Relaxed crystal structures

Bi2AlS2Cl5 (P-1), relaxed in r2SCAN+D4:
{"group": "P-1", "cell": {"a": 6.554, "b": 7.972, "c": 11.369, "alpha": 80.02, "beta": 70.57, "gamma": 72.32}, "sites": [["Bi", "2i", 0.1246, 0.815, 0.115], ["Bi", "2i", 0.1243, 0.3155, 0.1174], ["S", "2i", 0.835, 0.1355, 0.1296], ["S", "2i", 0.8343, 0.6339, 0.1263], ["Cl", "1d", 0.5, 0, 0], ["Cl", "1e", 0.5, 0.5, 0], ["Al", "2i", 0.1433, 0.7328, 0.424], ["Cl", "2i", 0.2985, 0.5013, 0.3196], ["Cl", "2i", 0.3028, 0.9366, 0.3211], ["Cl", "2i", 0.814, 0.8216, 0.4026], ["Cl", "2i", 0.1896, 0.6746, 0.6049]]}

Y2BiS3Cl3 (Pmmn), relaxed in r2SCAN+D4:
{"group": "Pmmn", "origin": 2, "cell": {"a": 5.402, "b": 4.028, "c": 22.605}, "sites": [["Bi", "2b", 0.25, 0.75, 0.0563], ["S", "2a", 0.25, 0.25, 0.971], ["Cl", "2a", 0.25, 0.25, 0.1397], ["Y", "2b", 0.25, 0.75, 0.3854], ["S", "2a", 0.25, 0.25, 0.303], ["Cl", "2a", 0.25, 0.25, 0.4629], ["Y", "2b", 0.25, 0.75, 0.7166], ["S", "2a", 0.25, 0.25, 0.6341], ["Cl", "2a", 0.25, 0.25, 0.7942]]}

Lu2BiS3Cl3 (Pmmn), relaxed in r2SCAN+D4:
{"group": "Pmmn", "origin": 2, "cell": {"a": 5.338, "b": 3.926, "c": 22.813}, "sites": [["Bi", "2b", 0.25, 0.75, 0.0573], ["S", "2a", 0.25, 0.25, 0.9711], ["Cl", "2a", 0.25, 0.25, 0.1416], ["Lu", "2b", 0.25, 0.75, 0.3845], ["S", "2a", 0.25, 0.25, 0.3041], ["Cl", "2a", 0.25, 0.25, 0.46], ["Lu", "2b", 0.25, 0.75, 0.711], ["S", "2a", 0.25, 0.25, 0.6306], ["Cl", "2a", 0.25, 0.25, 0.7866]]}

Li5BiS4 (R-3m), relaxed in r2SCAN+D4:
{"group": "R-3m", "cell": {"a": 4.015, "c": 78.735}, "sites": [["S", "3a", 0, 0, 0], ["Bi", "6c", 0, 0, 0.6904], ["S", "6c", 0, 0, 0.375], ["Li", "6c", 0, 0, 0.4079], ["S", "6c", 0, 0, 0.75], ["Li", "6c", 0, 0, 0.0939], ["Li", "6c", 0, 0, 0.7813], ["S", "6c", 0, 0, 0.1251], ["Li", "6c", 0, 0, 0.4688], ["Li", "6c", 0, 0, 0.1563], ["S", "3b", 0, 0, 0.5]]}

Li5BiS4 (R-3m), relaxed in r2SCAN+D4:
{"group": "R-3m", "cell": {"a": 4.017, "c": 77.616}, "sites": [["S", "6c", 0, 0, 0.3519], ["Bi", "6c", 0, 0, 0.0368], ["S", "6c", 0, 0, 0.7282], ["Li", "6c", 0, 0, 0.405], ["Li", "6c", 0, 0, 0.7598], ["S", "6c", 0, 0, 0.4368], ["Li", "6c", 0, 0, 0.114], ["Li", "6c", 0, 0, 0.4684], ["S", "6c", 0, 0, 0.1456], ["Li", "6c", 0, 0, 0.8228]]}

Li4BiS2Cl3 (R-3m), relaxed in r2SCAN+D4:
{"group": "R-3m", "cell": {"a": 3.803, "c": 90.216}, "sites": [["Li", "3a", 0, 0, 0], ["S", "6c", 0, 0, 0.3499], ["Bi", "6c", 0, 0, 0.7024], ["S", "6c", 0, 0, 0.0547], ["Li", "6c", 0, 0, 0.405], ["Cl", "6c", 0, 0, 0.7541], ["Li", "6c", 0, 0, 0.1033], ["Cl", "6c", 0, 0, 0.4524], ["Li", "6c", 0, 0, 0.8016], ["Cl", "6c", 0, 0, 0.1508], ["Li", "3b", 0, 0, 0.5]]}
